Relaxed structures from a DFT study of the MnP-type NiSi(010) / 7 F atoms per nm² / MnP-type NiSi(010) junction

They can include metastable forms and reference structures, such as a clean host or a free molecule. Learned potentials proposed many of the starting structures, and made any amorphous part.

The stack (F4Ni58Si58), relaxed in r2SCAN under constraints:
120
Lattice="7.5598 0 0 0.6485 7.5319 0 0 0 38" pbc="T T F"
Si 1.579 0.156 6.5
Si 6.043 0.783 6.5
Ni 2.607 2.285 6.5
Ni 0.377 3.708 6.5
Si 5.683 3.922 6.5
Si 2.587 4.549 6.5
Ni 6.711 6.051 6.5
Ni 4.481 7.474 6.5
Ni 0 0 8.172
Si 4.123 1.502 8.172
Si 1.027 2.13 8.172
Ni 6.333 2.343 8.172
Ni 4.104 3.766 8.172
Si 0.668 5.268 8.172
Si 5.131 5.896 8.172
Ni 2.878 6.109 8.172
Si 1.579 0.156 9.844
Si 6.043 0.783 9.844
Ni 2.607 2.285 9.844
Ni 0.377 3.708 9.844
Si 5.683 3.922 9.844
Si 2.587 4.549 9.844
Ni 6.711 6.051 9.844
Ni 4.481 7.474 9.844
Ni 7.551 0.003 11.506
Si 4.128 1.506 11.506
Si 1.02 2.139 11.509
Ni 6.327 2.352 11.509
Ni 4.103 3.769 11.509
Si 0.66 5.266 11.522
Si 5.138 5.885 11.518
Ni 2.88 6.104 11.51
Si 1.586 0.166 13.14
Si 6.024 0.784 13.173
Ni 2.613 2.283 13.17
Ni 0.371 3.706 13.195
Si 5.672 3.924 13.206
Si 2.585 4.535 13.174
Ni 6.699 6.037 13.197
Ni 4.489 7.478 13.161
Si 0.991 2.071 14.798
Ni 2.864 6.131 14.767
Ni 8.191 7.507 14.777
Si 4.143 1.523 14.866
Ni 6.313 2.332 14.87
Ni 4.136 3.782 14.912
Si 0.659 5.271 14.892
Si 5.1 5.915 14.892
Ni 2.558 2.249 16.361
Ni 0.44 3.611 16.416
Si 2.541 4.498 16.357
Si 1.575 0.154 16.469
Si 6.084 0.719 16.468
Ni 6.672 5.99 16.468
Ni 4.534 7.509 16.452
Si 5.786 3.881 16.566
F 2.954 5.309 17.677
F 5.189 3.372 17.989
Si 0.816 2.132 18.102
Ni 7.371 0.078 18.179
Ni 2.654 0.633 18.457
Si 5.468 7.055 18.544
F 0.713 5.579 18.96
F 2.949 3.616 19.22
Ni 1.115 1.387 20.231
Si 6.45 0.666 20.262
Si 3.443 1.227 20.428
Ni 6.644 2.982 20.362
Si 7.559 5.063 20.364
Ni 5.355 5.46 20.387
Si 3.264 4.512 20.514
Ni 3.114 6.724 20.558
Si 0.671 2.993 21.897
Si 5.134 3.735 21.909
Ni 5.098 1.48 21.957
Ni 1.622 5.172 21.974
Ni 6.988 6.642 22.015
Si 4.756 6.889 22.045
Si 1.551 7.479 21.979
Ni 2.901 2.865 22.094
Ni 6.605 2.935 23.612
Si 7.635 5.03 23.641
Si 6.614 0.681 23.656
Si 3.534 1.291 23.677
Ni 1.261 1.506 23.69
Si 3.18 4.456 23.679
Ni 5.38 5.271 23.654
Ni 3.131 6.708 23.658
Ni 5.109 1.445 25.34
Ni 2.872 2.875 25.319
Si 0.604 3.091 25.314
Si 5.094 3.706 25.317
Ni 1.643 5.21 25.329
Ni 6.979 6.63 25.315
Si 4.724 6.849 25.321
Si 1.615 7.471 25.328
Si 6.615 0.664 26.99
Si 3.519 1.292 26.99
Ni 1.265 1.505 26.99
Ni 6.596 2.928 26.99
Si 3.159 4.43 26.99
Si 7.623 5.057 26.99
Ni 5.369 5.271 26.99
Ni 3.14 6.694 26.99
Ni 5.098 1.447 28.662
Ni 2.869 2.87 28.662
Si 0.615 3.083 28.662
Si 5.079 3.711 28.662
Ni 1.643 5.213 28.662
Ni 6.973 6.636 28.662
Si 4.719 6.849 28.662
Si 1.623 7.477 28.662
Si 6.615 0.664 30.334
Si 3.519 1.292 30.334
Ni 1.265 1.505 30.334
Ni 6.596 2.928 30.334
Si 3.159 4.43 30.334
Si 7.623 5.057 30.334
Ni 5.369 5.271 30.334
Ni 3.14 6.694 30.334

The stack (F4Ni54Si54), relaxed in r2SCAN under constraints:
112
Lattice="7.5598 0 0 0.6485 7.5319 0 0 0 38" pbc="T T F"
Si 1.579 0.156 6.5
Si 6.043 0.783 6.5
Ni 2.607 2.285 6.5
Ni 0.377 3.708 6.5
Si 5.683 3.922 6.5
Si 2.587 4.549 6.5
Ni 6.711 6.051 6.5
Ni 4.481 7.474 6.5
Ni 0 0 8.172
Si 4.123 1.502 8.172
Si 1.027 2.13 8.172
Ni 6.333 2.343 8.172
Ni 4.104 3.766 8.172
Si 0.668 5.268 8.172
Si 5.131 5.896 8.172
Ni 2.878 6.109 8.172
Si 1.579 0.156 9.844
Si 6.043 0.783 9.844
Ni 2.607 2.285 9.844
Ni 0.377 3.708 9.844
Si 5.683 3.922 9.844
Si 2.587 4.549 9.844
Ni 6.711 6.051 9.844
Ni 4.481 7.474 9.844
Ni 7.554 0.01 11.516
Si 4.128 1.497 11.516
Si 1.028 2.127 11.51
Ni 6.327 2.343 11.516
Ni 4.104 3.764 11.492
Si 0.661 5.278 11.511
Si 5.132 5.902 11.526
Ni 2.878 6.114 11.506
Si 1.594 0.177 13.17
Si 6.032 0.797 13.204
Ni 2.617 2.279 13.172
Ni 0.371 3.701 13.156
Si 5.656 3.915 13.185
Si 2.605 4.527 13.152
Ni 6.709 6.054 13.198
Ni 4.494 7.492 13.207
Ni 0.043 0.027 14.847
Ni 6.31 2.362 14.849
Si 0.76 5.294 14.753
Si 5.094 5.86 14.819
Ni 2.884 6.102 14.793
Si 4.062 1.546 14.947
Si 1.018 2.111 14.857
Ni 4.06 3.775 14.911
Ni 0.421 3.776 16.315
Ni 6.784 6.008 16.277
Si 6.028 0.694 16.415
Si 5.74 3.997 16.434
Ni 4.547 7.405 16.364
Si 1.659 0.016 16.531
Ni 2.47 2.219 16.569
Si 2.617 4.542 16.618
F 6.619 1.5 17.694
F 5.273 3.729 17.969
Si 0.575 5.5 17.957
Ni 2.667 6.174 18.308
Si 1.629 1.449 18.559
Ni 1.843 3.696 18.648
F 4.327 1.487 19.014
F 6.735 7.279 19.179
Si 3.359 4.222 20.222
Si 7.827 4.63 20.206
Ni 0.366 2.37 20.348
Ni 1.606 0.149 20.359
Si 3.765 0.931 20.43
Ni 5.644 3.888 20.374
Si 6.903 0.324 20.457
Ni 4.382 6.225 20.472
Si 6.243 2.318 21.886
Si 5.949 5.436 21.909
Ni 0.575 6.248 21.925
Ni 5.252 0.171 22.025
Si 1.847 1.721 21.988
Ni 3.999 2.568 21.968
Ni 1.784 3.969 21.966
Si 2.793 6.04 21.964
Ni 1.534 0.112 23.619
Si 6.847 0.337 23.626
Si 3.729 0.975 23.627
Ni 0.289 2.457 23.593
Ni 5.639 3.888 23.616
Si 3.378 4.11 23.629
Si 7.829 4.724 23.619
Ni 4.405 6.224 23.61
Ni 5.252 0.181 25.285
Si 1.816 1.683 25.285
Si 6.28 2.311 25.285
Ni 4.026 2.524 25.285
Ni 1.797 3.947 25.285
Si 5.92 5.449 25.285
Si 2.824 6.077 25.285
Ni 0.57 6.29 25.285
Ni 1.526 0.123 26.957
Si 6.832 0.337 26.957
Si 3.735 0.964 26.957
Ni 0.299 2.466 26.957
Ni 5.63 3.889 26.957
Si 3.376 4.103 26.957
Si 7.84 4.73 26.957
Ni 4.403 6.232 26.957
Ni 5.252 0.181 28.629
Si 1.816 1.683 28.629
Si 6.28 2.311 28.629
Ni 4.026 2.524 28.629
Ni 1.797 3.947 28.629
Si 5.92 5.449 28.629
Si 2.824 6.077 28.629
Ni 0.57 6.29 28.629

The stack (F4Ni56Si56), relaxed in r2SCAN under constraints:
116
Lattice="7.5598 0 0 0.6485 7.5319 0 0 0 38" pbc="T T F"
Si 1.579 0.156 6.5
Si 6.043 0.783 6.5
Ni 2.607 2.285 6.5
Ni 0.377 3.708 6.5
Si 5.683 3.922 6.5
Si 2.587 4.549 6.5
Ni 6.711 6.051 6.5
Ni 4.481 7.474 6.5
Ni 0 0 8.172
Si 4.123 1.502 8.172
Si 1.027 2.13 8.172
Ni 6.333 2.343 8.172
Ni 4.104 3.766 8.172
Si 0.668 5.268 8.172
Si 5.131 5.896 8.172
Ni 2.878 6.109 8.172
Si 1.579 0.156 9.844
Si 6.043 0.783 9.844
Ni 2.607 2.285 9.844
Ni 0.377 3.708 9.844
Si 5.683 3.922 9.844
Si 2.587 4.549 9.844
Ni 6.711 6.051 9.844
Ni 4.481 7.474 9.844
Ni 7.554 0.004 11.514
Si 4.128 1.502 11.509
Si 1.031 2.123 11.513
Ni 6.333 2.346 11.514
Ni 4.101 3.765 11.518
Si 0.667 5.274 11.506
Si 5.131 5.893 11.512
Ni 2.874 6.111 11.519
Si 1.577 0.159 13.178
Si 6.033 0.775 13.178
Ni 2.616 2.277 13.191
Ni 0.369 3.709 13.16
Si 5.678 3.938 13.185
Si 2.573 4.538 13.172
Ni 6.709 6.049 13.184
Ni 4.486 7.471 13.171
Si 1.027 2.169 14.836
Ni 6.325 2.329 14.817
Ni 4.1 3.794 14.839
Ni 2.891 6.091 14.804
Si 4.162 1.511 14.873
Si 0.591 5.237 14.892
Si 5.148 5.933 14.912
Ni 0.658 7.528 14.867
Si 1.684 0.269 16.321
Ni 2.637 2.367 16.545
Ni 0.387 3.55 16.503
Si 5.716 3.877 16.474
Ni 3.841 0.004 16.58
Si 6.067 0.766 16.58
Si 2.548 4.609 16.552
Ni 6.682 5.985 16.569
F 1.654 5.737 17.379
F 0.92 0.519 17.853
Ni 4.115 3.881 18.126
Si 4.131 1.641 18.255
Ni 6.321 2.494 18.254
Si 4.142 6.139 18.32
Si 1.09 2.322 18.373
Si 6.209 4.887 18.714
Ni 6.095 7.367 18.749
F 2.823 6.643 19.158
F 1.089 5.092 19.437
Ni 2.792 2.347 19.987
Si 7.003 0.207 20.551
Si 4.219 0.718 20.618
Ni 0.5 2.214 20.583
Si 3.951 4.127 20.573
Ni 6.148 3.761 20.736
Ni 5.095 6.059 20.678
Ni 1.848 0.126 20.834
Si 0.69 4.444 20.845
Ni 4.409 2.412 22.222
Si 3.316 6.016 22.213
Si 2.156 1.644 22.31
Si 6.654 2.127 22.321
Ni 2.301 3.887 22.267
Ni 0.997 6.184 22.319
Ni 5.638 0.056 22.415
Si 6.392 5.33 22.381
Ni 1.96 0.012 23.964
Si 7.269 0.232 23.996
Si 4.12 0.892 23.963
Ni 0.726 2.357 23.989
Ni 6.067 3.76 23.988
Si 3.824 4.002 23.97
Si 0.75 4.615 23.975
Ni 4.824 6.126 23.995
Ni 5.677 0.07 25.648
Si 2.24 1.572 25.648
Si 6.704 2.2 25.648
Ni 4.45 2.413 25.648
Ni 2.221 3.836 25.648
Si 6.344 5.338 25.648
Si 3.248 5.966 25.648
Ni 0.995 6.179 25.648
Ni 1.95 0.012 27.32
Si 7.256 0.226 27.32
Si 4.16 0.853 27.32
Ni 0.723 2.355 27.32
Ni 6.054 3.778 27.32
Si 3.8 3.992 27.32
Si 0.704 4.619 27.32
Ni 4.827 6.121 27.32
Ni 5.677 0.07 28.992
Si 2.24 1.572 28.992
Si 6.704 2.2 28.992
Ni 4.45 2.413 28.992
Ni 2.221 3.836 28.992
Si 6.344 5.338 28.992
Si 3.248 5.966 28.992
Ni 0.995 6.179 28.992

The stack (F4Ni58Si58), relaxed in r2SCAN under constraints:
120
Lattice="7.5598 0 0 0.6485 7.5319 0 0 0 38" pbc="T T F"
Si 1.579 0.156 6.5
Si 6.043 0.783 6.5
Ni 2.607 2.285 6.5
Ni 0.377 3.708 6.5
Si 5.683 3.922 6.5
Si 2.587 4.549 6.5
Ni 6.711 6.051 6.5
Ni 4.481 7.474 6.5
Ni 0 0 8.172
Si 4.123 1.502 8.172
Si 1.027 2.13 8.172
Ni 6.333 2.343 8.172
Ni 4.104 3.766 8.172
Si 0.668 5.268 8.172
Si 5.131 5.896 8.172
Ni 2.878 6.109 8.172
Si 1.579 0.156 9.844
Si 6.043 0.783 9.844
Ni 2.607 2.285 9.844
Ni 0.377 3.708 9.844
Si 5.683 3.922 9.844
Si 2.587 4.549 9.844
Ni 6.711 6.051 9.844
Ni 4.481 7.474 9.844
Ni 7.551 0.002 11.51
Si 4.128 1.509 11.503
Si 1.023 2.139 11.513
Ni 6.328 2.352 11.511
Ni 4.104 3.772 11.513
Si 0.656 5.27 11.524
Si 5.144 5.888 11.521
Ni 2.88 6.104 11.503
Si 1.589 0.163 13.142
Si 6.012 0.777 13.161
Ni 2.616 2.286 13.173
Ni 0.38 3.711 13.198
Si 5.681 3.932 13.195
Si 2.586 4.547 13.177
Ni 6.696 6.038 13.224
Ni 4.484 7.472 13.154
Si 1.011 2.071 14.807
Ni 6.33 2.325 14.834
Ni 2.855 6.147 14.798
Ni 8.189 7.515 14.777
Si 4.127 1.503 14.872
Ni 4.132 3.773 14.877
Si 0.678 5.275 14.899
Si 5.07 5.96 14.919
Ni 2.562 2.237 16.407
Ni 0.47 3.622 16.414
Si 2.582 4.491 16.369
Si 1.563 0.16 16.516
Si 6.096 0.751 16.458
Si 5.817 3.917 16.453
Ni 6.662 6.019 16.468
Ni 3.876 0.058 16.623
F 3.124 5.177 17.712
F 5.197 3.385 17.895
Si 0.735 2.154 18.141
Ni 8.099 7.507 18.107
Si 5.702 6.676 18.546
Si 3.099 0.826 18.621
Ni 5.412 1.414 18.55
F 1.075 5.601 18.97
F 3.257 3.518 19.411
Ni 1.464 1.31 20.094
Si 6.797 0.694 20.244
Ni 7.077 2.954 20.329
Si 7.969 5.051 20.382
Ni 3.639 6.79 20.353
Ni 5.766 5.414 20.451
Si 3.688 4.527 20.58
Si 1.123 2.969 21.866
Si 5.549 3.677 21.917
Si 2.077 7.518 21.9
Ni 5.605 1.464 22.037
Ni 2.064 5.23 21.966
Ni 7.449 6.685 21.969
Si 5.182 7.001 21.963
Ni 3.337 2.923 22.226
Si 7.103 0.703 23.638
Si 3.993 1.289 23.648
Ni 7.084 2.976 23.61
Si 0.513 5.074 23.625
Ni 5.814 5.313 23.575
Ni 3.579 6.75 23.634
Ni 1.721 1.525 23.657
Si 3.621 4.527 23.69
Ni 5.568 1.474 25.308
Ni 3.335 2.906 25.283
Si 1.074 3.125 25.292
Si 5.56 3.748 25.273
Ni 2.095 5.252 25.315
Ni 7.431 6.66 25.292
Si 5.182 6.87 25.29
Si 2.07 7.509 25.305
Si 7.071 0.696 26.963
Si 3.975 1.323 26.963
Ni 1.721 1.536 26.963
Ni 7.052 2.959 26.963
Si 3.615 4.462 26.963
Si 0.519 5.089 26.963
Ni 5.825 5.302 26.963
Ni 3.596 6.725 26.963
Ni 5.554 1.479 28.635
Ni 3.325 2.902 28.635
Si 1.071 3.115 28.635
Si 5.535 3.742 28.635
Ni 2.098 5.245 28.635
Ni 7.429 6.668 28.635
Si 5.175 6.881 28.635
Si 2.079 7.508 28.635
Si 7.071 0.696 30.307
Si 3.975 1.323 30.307
Ni 1.721 1.536 30.307
Ni 7.052 2.959 30.307
Si 3.615 4.462 30.307
Si 0.519 5.089 30.307
Ni 5.825 5.302 30.307
Ni 3.596 6.725 30.307

The stack (F4Ni55Si55), relaxed in r2SCAN under constraints:
114
Lattice="7.5598 0 0 0.6485 7.5319 0 0 0 38" pbc="T T F"
Si 1.579 0.156 6.5
Si 6.043 0.783 6.5
Ni 2.607 2.285 6.5
Ni 0.377 3.708 6.5
Si 5.683 3.922 6.5
Si 2.587 4.549 6.5
Ni 6.711 6.051 6.5
Ni 4.481 7.474 6.5
Ni 0 0 8.172
Si 4.123 1.502 8.172
Si 1.027 2.13 8.172
Ni 6.333 2.343 8.172
Ni 4.104 3.766 8.172
Si 0.668 5.268 8.172
Si 5.131 5.896 8.172
Ni 2.878 6.109 8.172
Si 1.579 0.156 9.844
Si 6.043 0.783 9.844
Ni 2.607 2.285 9.844
Ni 0.377 3.708 9.844
Si 5.683 3.922 9.844
Si 2.587 4.549 9.844
Ni 6.711 6.051 9.844
Ni 4.481 7.474 9.844
Si 4.128 1.504 11.505
Si 1.019 2.135 11.515
Ni 6.332 2.35 11.509
Ni 4.1 3.771 11.509
Si 0.663 5.262 11.52
Si 5.134 5.894 11.512
Ni 2.871 6.107 11.521
Ni 8.202 7.528 11.498
Si 1.556 0.16 13.175
Si 6.04 0.769 13.157
Ni 2.611 2.274 13.161
Ni 0.388 3.724 13.217
Si 5.696 3.937 13.169
Si 2.576 4.538 13.183
Ni 6.709 6.044 13.19
Ni 4.477 7.471 13.162
Si 4.171 1.509 14.827
Si 1.018 2.084 14.816
Ni 6.342 2.341 14.802
Ni 4.131 3.743 14.826
Ni 2.87 6.12 14.8
Ni 7.516 0.015 14.887
Si 5.113 5.907 14.885
Si 0.619 5.314 14.951
Si 2.616 4.464 16.339
Ni 3.88 0.031 16.41
Si 1.628 0.117 16.425
Ni 0.473 3.635 16.445
Ni 2.567 2.21 16.508
Si 5.782 3.875 16.476
Si 6.077 0.809 16.605
Ni 6.602 6.038 16.551
F 3.471 5.115 17.549
F 1.784 7.189 17.908
Si 4.083 1.931 18.203
Ni 6.309 2.527 18.178
Si 1.111 2.495 18.311
Si 5.958 5.249 18.648
Ni 5.354 0.047 18.687
F 7.821 5.268 19.078
F 2.472 5.252 19.502
Ni 2.611 2.365 19.982
Si 3.992 0.763 20.416
Ni 0.275 2.374 20.442
Si 6.824 0.324 20.451
Ni 5.665 3.843 20.468
Si 3.432 4.336 20.478
Ni 4.765 6.146 20.517
Ni 1.6 0.119 20.613
Si 7.807 4.571 20.657
Si 1.84 1.666 22.148
Si 6.318 2.243 22.122
Ni 4.073 2.479 22.109
Si 2.973 6.121 22.142
Ni 0.648 6.239 22.129
Ni 1.9 3.937 22.157
Si 6.006 5.4 22.215
Ni 5.334 0.141 22.259
Ni 1.616 0.084 23.825
Si 6.934 0.302 23.839
Si 3.796 0.957 23.812
Ni 0.379 2.427 23.819
Ni 5.716 3.826 23.824
Si 3.471 4.059 23.822
Si 7.94 4.692 23.829
Ni 4.494 6.201 23.865
Ni 5.335 0.139 25.498
Si 1.899 1.641 25.498
Si 6.362 2.269 25.498
Ni 4.108 2.482 25.498
Ni 1.879 3.905 25.498
Si 6.003 5.407 25.498
Si 2.906 6.035 25.498
Ni 0.653 6.248 25.498
Ni 1.608 0.081 27.17
Si 6.914 0.295 27.17
Si 3.818 0.922 27.17
Ni 0.382 2.424 27.17
Ni 5.712 3.847 27.17
Si 3.459 4.061 27.17
Si 7.922 4.688 27.17
Ni 4.486 6.19 27.17
Ni 5.335 0.139 28.842
Si 1.899 1.641 28.842
Si 6.362 2.269 28.842
Ni 4.108 2.482 28.842
Ni 1.879 3.905 28.842
Si 6.003 5.407 28.842
Si 2.906 6.035 28.842
Ni 0.653 6.248 28.842

One of the parted halves (FNi31Si32), relaxed in r2SCAN with the first 24 atoms held:
64
Lattice="7.5598 0 0 0.6485 7.5319 0 0 0 38" pbc="T T F"
Si 1.579 0.156 6.5
Si 6.043 0.783 6.5
Ni 2.607 2.285 6.5
Ni 0.377 3.708 6.5
Si 5.683 3.922 6.5
Si 2.587 4.549 6.5
Ni 6.711 6.051 6.5
Ni 4.481 7.474 6.5
Ni 0 0 8.172
Si 4.123 1.502 8.172
Si 1.027 2.13 8.172
Ni 6.333 2.343 8.172
Ni 4.104 3.766 8.172
Si 0.668 5.268 8.172
Si 5.131 5.896 8.172
Ni 2.878 6.109 8.172
Si 1.579 0.156 9.844
Si 6.043 0.783 9.844
Ni 2.607 2.285 9.844
Ni 0.377 3.708 9.844
Si 5.683 3.922 9.844
Si 2.587 4.549 9.844
Ni 6.711 6.051 9.844
Ni 4.481 7.474 9.844
Ni 7.557 0.001 11.517
Si 4.126 1.505 11.506
Si 1.027 2.125 11.511
Ni 6.33 2.343 11.525
Ni 4.101 3.768 11.511
Si 0.674 5.265 11.51
Si 5.127 5.89 11.506
Ni 2.874 6.115 11.509
Si 1.584 0.168 13.184
Si 6.03 0.759 13.172
Ni 2.612 2.287 13.174
Ni 0.387 3.705 13.184
Si 5.68 3.924 13.184
Si 2.576 4.559 13.175
Ni 6.713 6.036 13.164
Ni 4.48 7.471 13.163
Ni 0.011 0.001 14.836
Ni 6.346 2.305 14.803
Ni 4.059 3.785 14.825
Si 5.115 5.922 14.844
Si 4.112 1.516 14.874
Si 1.062 2.131 14.877
Si 0.684 5.26 14.875
Ni 2.862 6.115 14.855
Si 5.737 3.92 16.321
Ni 6.741 5.985 16.41
Si 1.564 0.122 16.546
Ni 0.424 3.672 16.495
Ni 4.429 7.5 16.479
Si 6.142 0.74 16.556
Ni 2.594 2.298 16.609
Si 2.542 4.573 16.58
Ni 4.161 3.848 17.925
Si 0.796 1.813 18.005
Ni 6.281 2.517 18.074
Si 4.169 1.599 18.173
Si 3.93 6.091 18.305
Ni 5.895 7.205 18.409
Si 6.182 4.919 18.495
F 2.948 6.39 19.542

One of the parted halves (F2Ni31Si32), relaxed in r2SCAN with the first 24 atoms held:
65
Lattice="7.5598 0 0 0.6485 7.5319 0 0 0 38" pbc="T T F"
Si 1.579 0.156 6.5
Si 6.043 0.783 6.5
Ni 2.607 2.285 6.5
Ni 0.377 3.708 6.5
Si 5.683 3.922 6.5
Si 2.587 4.549 6.5
Ni 6.711 6.051 6.5
Ni 4.481 7.474 6.5
Ni 0 0 8.172
Si 4.123 1.502 8.172
Si 1.027 2.13 8.172
Ni 6.333 2.343 8.172
Ni 4.104 3.766 8.172
Si 0.668 5.268 8.172
Si 5.131 5.896 8.172
Ni 2.878 6.109 8.172
Si 1.579 0.156 9.844
Si 6.043 0.783 9.844
Ni 2.607 2.285 9.844
Ni 0.377 3.708 9.844
Si 5.683 3.922 9.844
Si 2.587 4.549 9.844
Ni 6.711 6.051 9.844
Ni 4.481 7.474 9.844
Ni 0 0.002 11.513
Si 4.128 1.504 11.507
Si 1.025 2.121 11.51
Ni 6.335 2.341 11.516
Ni 4.101 3.771 11.518
Si 0.675 5.264 11.508
Si 5.122 5.897 11.5
Ni 2.866 6.116 11.517
Si 1.565 0.163 13.213
Si 6.051 0.764 13.18
Ni 2.6 2.28 13.169
Ni 0.397 3.712 13.199
Si 5.709 3.918 13.156
Si 2.564 4.565 13.182
Ni 6.722 6.048 13.151
Ni 4.468 7.468 13.158
Si 4.129 1.507 14.837
Ni 6.36 2.322 14.812
Ni 4.064 3.75 14.754
Si 5.114 5.907 14.801
Ni 0.028 0.015 14.93
Si 1.061 2.15 14.904
Si 0.679 5.282 14.895
Ni 2.866 6.098 14.906
Si 5.687 3.916 16.298
Ni 6.687 5.987 16.403
Ni 4.455 7.488 16.426
Si 6.083 0.748 16.525
Si 2.604 4.448 16.512
Si 1.568 0.054 16.622
Ni 0.411 3.739 16.551
Ni 2.499 2.169 16.754
Ni 6.29 2.488 18.023
Ni 4.174 3.784 17.96
Si 4.307 5.967 18.066
F 1.689 6.963 18.054
Si 4.214 1.531 18.215
Si 0.886 2.303 18.29
Si 6.444 4.797 18.456
Ni 6.036 7.214 18.45
F 1.437 2.398 19.787

One of the parted halves (FNi31Si31), relaxed in r2SCAN with the first 24 atoms held:
63
Lattice="7.5598 0 0 0.6485 7.5319 0 0 0 38" pbc="T T F"
Si 1.579 0.156 6.5
Si 6.043 0.783 6.5
Ni 2.607 2.285 6.5
Ni 0.377 3.708 6.5
Si 5.683 3.922 6.5
Si 2.587 4.549 6.5
Ni 6.711 6.051 6.5
Ni 4.481 7.474 6.5
Ni 0 0 8.172
Si 4.123 1.502 8.172
Si 1.027 2.13 8.172
Ni 6.333 2.343 8.172
Ni 4.104 3.766 8.172
Si 0.668 5.268 8.172
Si 5.131 5.896 8.172
Ni 2.878 6.109 8.172
Si 1.579 0.156 9.844
Si 6.043 0.783 9.844
Ni 2.607 2.285 9.844
Ni 0.377 3.708 9.844
Si 5.683 3.922 9.844
Si 2.587 4.549 9.844
Ni 6.711 6.051 9.844
Ni 4.481 7.474 9.844
Si 4.123 1.508 11.509
Si 1.029 2.122 11.514
Ni 6.336 2.341 11.51
Ni 4.1 3.773 11.518
Si 0.673 5.264 11.509
Si 5.125 5.898 11.508
Ni 2.869 6.116 11.508
Ni 0.649 7.531 11.511
Si 1.571 0.161 13.202
Si 6.052 0.761 13.169
Ni 2.597 2.284 13.179
Ni 0.395 3.704 13.184
Si 5.704 3.92 13.157
Si 2.554 4.573 13.182
Ni 6.719 6.039 13.166
Ni 4.469 7.475 13.162
Ni 4.059 3.772 14.749
Si 4.164 1.524 14.822
Ni 6.369 2.328 14.785
Si 5.074 5.888 14.786
Si 1.053 2.146 14.927
Si 0.672 5.256 14.898
Ni 2.829 6.101 14.92
Ni 0.672 7.531 14.884
Si 5.647 3.867 16.35
Ni 6.656 5.991 16.357
Ni 4.478 7.478 16.394
Si 6.112 0.751 16.502
Ni 2.667 2.202 16.514
Ni 0.38 3.722 16.518
Si 2.541 4.451 16.549
Si 1.606 0.184 16.556
Ni 6.262 2.46 18.009
Ni 4.078 3.745 17.957
Si 4.482 5.869 17.965
F 1.709 7.345 18.034
Si 4.21 1.514 18.156
Si 6.709 4.744 18.381
Ni 6.1 7.224 18.43

One of the parted halves (F3Ni25Si25), relaxed in r2SCAN with the first 24 atoms held:
53
Lattice="7.5598 0 0 0.6485 7.5319 0 0 0 38" pbc="T T F"
Si 2.465 1.473 25.748
Si 6.929 2.101 25.748
Ni 4.675 2.314 25.748
Ni 2.446 3.737 25.748
Si 6.569 5.239 25.748
Si 3.473 5.867 25.748
Ni 1.219 6.08 25.748
Ni 6.55 7.503 25.748
Si 7.481 0.127 27.419
Si 4.385 0.754 27.419
Ni 0.948 2.256 27.419
Ni 6.279 3.679 27.419
Si 4.025 3.893 27.419
Si 0.929 4.52 27.419
Ni 5.052 6.022 27.419
Ni 2.823 7.445 27.419
Si 2.465 1.473 29.091
Si 6.929 2.101 29.091
Ni 4.675 2.314 29.091
Ni 2.446 3.737 29.091
Si 6.569 5.239 29.091
Si 3.473 5.867 29.091
Ni 1.219 6.08 29.091
Ni 6.55 7.503 29.091
F 1.407 2.877 17.529
F 1.683 0.475 17.996
Si 1.772 1.894 18.712
F 1.303 5.127 19.254
Ni 3.208 2.219 20.324
Si 0.877 4.458 20.65
Si 4.652 0.651 20.676
Si 4.19 4.084 20.679
Si 7.389 0.206 20.818
Ni 0.884 2.202 20.781
Ni 5.174 6.015 20.95
Ni 2.837 7.516 20.872
Ni 6.357 3.635 20.953
Ni 2.454 3.795 22.321
Si 3.455 5.906 22.35
Ni 1.206 6.074 22.325
Ni 4.659 2.323 22.417
Si 2.456 1.511 22.45
Si 6.901 2.049 22.463
Si 6.624 5.235 22.456
Ni 6.545 7.486 22.561
Si 0.974 4.531 24.047
Si 7.521 0.114 24.108
Si 4.351 0.772 24.08
Ni 0.959 2.267 24.087
Ni 6.284 3.68 24.081
Si 4.01 3.898 24.05
Ni 5.039 6.014 24.075
Ni 2.834 7.43 24.082

One of the parted halves (F2Ni31Si32), relaxed in r2SCAN with the first 24 atoms held:
65
Lattice="7.5598 0 0 0.6485 7.5319 0 0 0 38" pbc="T T F"
Si 1.579 0.156 6.5
Si 6.043 0.783 6.5
Ni 2.607 2.285 6.5
Ni 0.377 3.708 6.5
Si 5.683 3.922 6.5
Si 2.587 4.549 6.5
Ni 6.711 6.051 6.5
Ni 4.481 7.474 6.5
Ni 0 0 8.172
Si 4.123 1.502 8.172
Si 1.027 2.13 8.172
Ni 6.333 2.343 8.172
Ni 4.104 3.766 8.172
Si 0.668 5.268 8.172
Si 5.131 5.896 8.172
Ni 2.878 6.109 8.172
Si 1.579 0.156 9.844
Si 6.043 0.783 9.844
Ni 2.607 2.285 9.844
Ni 0.377 3.708 9.844
Si 5.683 3.922 9.844
Si 2.587 4.549 9.844
Ni 6.711 6.051 9.844
Ni 4.481 7.474 9.844
Ni 7.553 0.001 11.515
Si 4.13 1.506 11.505
Si 1.021 2.123 11.504
Ni 6.328 2.344 11.518
Ni 4.103 3.77 11.52
Si 0.671 5.267 11.51
Si 5.128 5.892 11.51
Ni 2.87 6.115 11.506
Si 1.574 0.172 13.185
Si 6.034 0.766 13.179
Ni 2.604 2.288 13.16
Ni 0.385 3.702 13.184
Si 5.69 3.908 13.189
Si 2.564 4.565 13.171
Ni 6.713 6.039 13.174
Ni 4.472 7.471 13.154
Ni 6.35 2.291 14.843
Ni 4.047 3.775 14.793
Si 5.094 5.922 14.826
Ni 0.009 0.004 14.851
Si 4.098 1.504 14.869
Si 1.058 2.152 14.876
Si 0.688 5.24 14.895
Ni 2.846 6.117 14.861
Si 5.73 3.944 16.28
Ni 6.728 5.984 16.38
Si 1.547 0.169 16.546
Ni 4.404 7.478 16.478
Si 6.131 0.708 16.559
Ni 2.595 2.289 16.586
Ni 0.446 3.698 16.589
Si 2.568 4.555 16.564
Ni 4.173 3.831 17.9
Ni 6.268 2.51 17.979
Si 4.196 1.583 18.136
Si 0.816 1.833 18.08
Si 3.955 6.064 18.306
Ni 5.904 7.178 18.398
Si 6.219 4.89 18.463
F 2.945 6.348 19.519
F 1.382 1.709 19.574
